Relaxed structures: In0.3125Ga0.6875As/Al0.625Ga0.375As0.5Sb0.5 on In0.5625Al0.4375As(001)

Each layer is strained to the substrate's lattice, and an alloy is one quasirandom cell.

Bulk In0.3125Ga0.6875As, strained in its (001) plane (16 As, 11 Ga and 5 In atoms), relaxed in r2SCAN+rVV10:
32
Lattice="8.3467 0 0 0 8.3467 0 0 0 11.3572" pbc="T T T"
In 0.005 4.21 0.71
Ga 4.174 4.215 0.708
In 0.007 8.307 0.709
In 4.169 8.315 0.709
As 2.181 4.174 2.213
As 6.167 4.284 2.152
As 6.261 8.241 2.242
As 2.089 0.005 2.301
Ga 2.106 2.105 3.637
In 6.245 2.109 3.625
Ga 2.105 6.245 3.622
Ga 6.242 6.242 3.621
As 8.333 6.242 4.97
As 4.187 6.258 4.996
As 0.092 2.097 5.074
As 4.084 2.087 5.1
Ga 0.001 4.202 6.384
Ga 4.171 4.204 6.388
Ga 0.001 8.311 6.388
Ga 4.171 8.313 6.391
As 2.087 4.273 7.703
As 2.098 8.243 7.73
As 6.243 0.002 7.78
As 6.258 4.171 7.754
Ga 2.102 6.241 9.142
Ga 6.242 6.242 9.142
In 2.106 2.101 9.161
Ga 6.24 2.106 9.16
As 0.011 6.257 10.449
As 4.158 6.171 10.537
As 8.248 2.085 10.563
As 4.268 2.184 10.652

Bulk Al0.625Ga0.375As0.5Sb0.5, strained in its (001) plane (10 Al, 8 As, 6 Ga and 8 Sb atoms), relaxed in r2SCAN+rVV10:
32
Lattice="8.3467 0 0 0 8.3467 0 0 0 11.7878" pbc="T T T"
Al 4.064 4.176 0.637
Ga 0.111 4.28 0.744
Ga 4.165 8.336 0.749
Al 0.006 8.242 0.843
As 2.127 4.207 2.154
Sb 6.24 4.199 2.163
As 2.117 8.317 2.156
As 6.229 8.303 2.153
Ga 2.097 2.084 3.474
Ga 6.259 1.965 3.57
Al 2.193 6.27 3.561
Ga 6.157 6.365 3.677
Sb 0.035 2.045 5.093
Sb 4.145 2.058 5.096
Sb 0.027 6.299 5.1
As 4.13 6.306 5.084
Al 4.167 4.304 6.504
Al 8.342 4.173 6.635
Al 4.06 8.231 6.622
Ga 0.112 8.343 6.73
Sb 6.236 8.316 8.147
Sb 2.126 4.202 8.163
Sb 6.211 4.214 8.164
As 2.128 8.303 8.158
Al 2.2 1.964 9.583
Al 6.131 2.084 9.698
Al 2.092 6.369 9.694
Al 6.265 6.274 9.806
As 4.128 2.048 11.118
Sb 0.027 2.064 11.106
As 0.04 6.301 11.115
As 4.141 6.293 11.107

A superlattice of the two layers (13 Al, 36 As, 26 Ga, 9 In and 12 Sb atoms), relaxed in r2SCAN:
96
Lattice="8.3467 0 0 0 8.3467 0 0 0 34.7146" pbc="T T T"
Ga 4.146 4.266 0.692
In 4.12 8.256 0.717
In 0.02 4.199 0.761
In 0.058 8.32 0.798
As 6.146 4.283 2.144
As 6.242 8.245 2.23
As 2.192 4.191 2.252
As 2.113 8.341 2.388
In 6.224 2.109 3.625
Ga 6.24 6.246 3.623
Ga 2.127 2.117 3.675
Ga 2.107 6.238 3.683
As 8.322 6.24 4.992
As 4.199 6.255 5.026
As 0.081 2.102 5.07
As 4.093 2.092 5.137
Ga 4.178 4.207 6.416
Ga 8.341 4.198 6.396
Ga 4.176 8.313 6.415
Ga 8.343 8.319 6.395
As 2.083 4.271 7.714
As 2.094 8.248 7.738
As 6.247 0.006 7.795
As 6.262 4.17 7.77
Ga 2.099 6.243 9.144
Ga 6.246 6.242 9.145
In 2.103 2.101 9.177
Ga 6.241 2.109 9.168
As 0.008 6.254 10.449
As 4.162 6.172 10.534
As 8.241 2.088 10.572
As 4.274 2.187 10.655
In 0.003 4.214 12.072
Ga 4.178 4.218 12.065
In 4.186 8.316 12.059
In 8.337 8.301 12.059
As 6.166 4.293 13.517
As 2.087 0.006 13.61
As 2.183 4.173 13.556
As 6.263 8.238 13.618
Ga 2.109 6.264 14.932
Ga 2.1 2.086 14.956
In 6.258 2.119 14.985
Ga 6.239 6.239 15.005
As 0.028 6.253 16.313
As 0.116 2.1 16.422
As 4.066 2.075 16.42
As 4.146 6.267 16.354
Ga 0.108 4.217 17.72
Al 4.062 4.183 17.692
Al 0.03 8.316 17.729
Ga 4.141 8.331 17.746
As 2.088 8.315 19.125
As 6.254 8.32 19.077
As 2.103 4.208 19.155
Sb 6.256 4.179 19.157
Ga 2.091 2.078 20.447
Ga 6.262 1.945 20.543
Al 2.166 6.276 20.535
Ga 6.186 6.381 20.612
As 4.141 6.314 22.011
Sb 0.034 2.039 22.062
Sb 4.145 2.054 22.058
Sb 0.021 6.303 22.078
Al 4.171 4.314 23.445
Al 8.336 4.169 23.593
Al 4.067 8.225 23.567
Ga 0.117 8.345 23.693
Sb 2.128 4.202 25.104
Sb 6.208 4.215 25.115
As 2.135 8.298 25.099
Sb 6.238 8.314 25.092
Al 2.197 1.957 26.517
Al 6.131 2.078 26.636
Al 2.09 6.371 26.631
Al 6.269 6.279 26.749
Sb 0.027 2.05 28.045
As 4.125 2.04 28.036
As 4.14 6.298 28.029
As 0.044 6.316 28.059
Al 4.062 4.173 29.316
Ga 0.122 4.28 29.445
Ga 4.168 8.336 29.459
Al 0.006 8.243 29.601
As 2.143 4.202 30.84
Sb 6.231 4.198 30.821
As 2.146 8.317 30.891
As 6.202 8.292 30.9
Ga 2.118 2.101 32.189
Ga 6.237 2.002 32.259
Al 2.229 6.242 32.266
Ga 6.109 6.309 32.39
Sb 0.022 2.068 33.735
Sb 0.029 6.277 33.694
Sb 4.157 2.159 33.827
As 4.119 6.181 33.841
